Relaxed crystal structures

CdCr2Te4 (Fd-3m), relaxed in PBE:
{"group": "Fd-3m", "origin": 2, "cell": {"a": 11.696}, "sites": [["Cd", "8a", 0.125, 0.125, 0.125], ["Cr", "16d", 0.5, 0.5, 0.5], ["Te", "32e", 0.2651, 0.2651, 0.2651]]}

LiCrTe2 (P-3m1), relaxed in PBE:
{"group": "P-3m1", "cell": {"a": 4.045, "c": 6.587}, "sites": [["Cr", "1a", 0, 0, 0], ["Li", "1b", 0, 0, 0.5], ["Te", "2d", "1/3", "2/3", 0.2242]]}

Li3Cr5Te8 (R-3m), relaxed in PBE:
{"group": "R-3m", "cell": {"a": 8.057, "c": 20.036}, "sites": [["Cr", "3a", 0, 0, 0], ["Cr", "3b", 0, 0, 0.5], ["Cr", "9e", 0.5, 0, 0], ["Li", "9d", 0.5, 0, 0.5], ["Te", "6c", 0, 0, 0.2581], ["Te", "18h", 0.1723, -0.1723, 0.0775]]}

Li3Cr5Te8 (P-3m1), relaxed in PBE:
{"group": "P-3m1", "cell": {"a": 8.145, "c": 6.455}, "sites": [["Cr", "1a", 0, 0, 0], ["Cr", "1b", 0, 0, 0.5], ["Cr", "3e", 0.5, 0, 0], ["Li", "3f", 0.5, 0, 0.5], ["Te", "2d", "1/3", "2/3", 0.7782], ["Te", "6i", 0.1638, -0.1638, 0.2363]]}

AgMnTe2 (I-42d), relaxed in PBE:
{"group": "I-42d", "cell": {"a": 6.362, "c": 12.187}, "sites": [["Ag", "4a", 0, 0, 0], ["Mn", "4b", 0, 0, 0.5], ["Te", "8d", 0.2699, 0.25, 0.125]]}

AgMn2Te4 (Fd-3m), relaxed in PBE:
{"group": "Fd-3m", "origin": 2, "cell": {"a": 11.563}, "sites": [["Ag", "8a", 0.125, 0.125, 0.125], ["Mn", "16d", 0.5, 0.5, 0.5], ["Te", "32e", 0.2623, 0.2623, 0.2623]]}

AgMnCrTe4 (Imma), relaxed in PBE:
{"group": "Imma", "cell": {"a": 8.197, "b": 8.135, "c": 11.469}, "sites": [["Cr", "4a", 0, 0, 0], ["Mn", "4d", 0.25, 0.25, 0.75], ["Ag", "4e", 0, 0.25, 0.378], ["Te", "8h", 0, -0.0256, 0.2378], ["Te", "8i", 0.2776, 0.25, 0.5127]]}

MnCr3Te6 (R-3), relaxed in PBE:
{"group": "R-3", "cell": {"a": 6.936, "c": 18.468}, "sites": [["Mn", "3a", 0, 0, 0], ["Cr", "3b", 0, 0, 0.5], ["Cr", "6c", 0, 0, 0.3279], ["Te", "18f", 0.3369, -0.0038, 0.2521]]}

Cr2Te3 (P-31c), relaxed in PBE:
{"group": "P-31c", "cell": {"a": 6.889, "c": 12.319}, "sites": [["Cr", "2b", 0, 0, 0], ["Cr", "2c", "1/3", "2/3", 0.25], ["Cr", "4f", "1/3", "2/3", -0.0075], ["Te", "12i", 0.3293, -0.0054, 0.378]]}
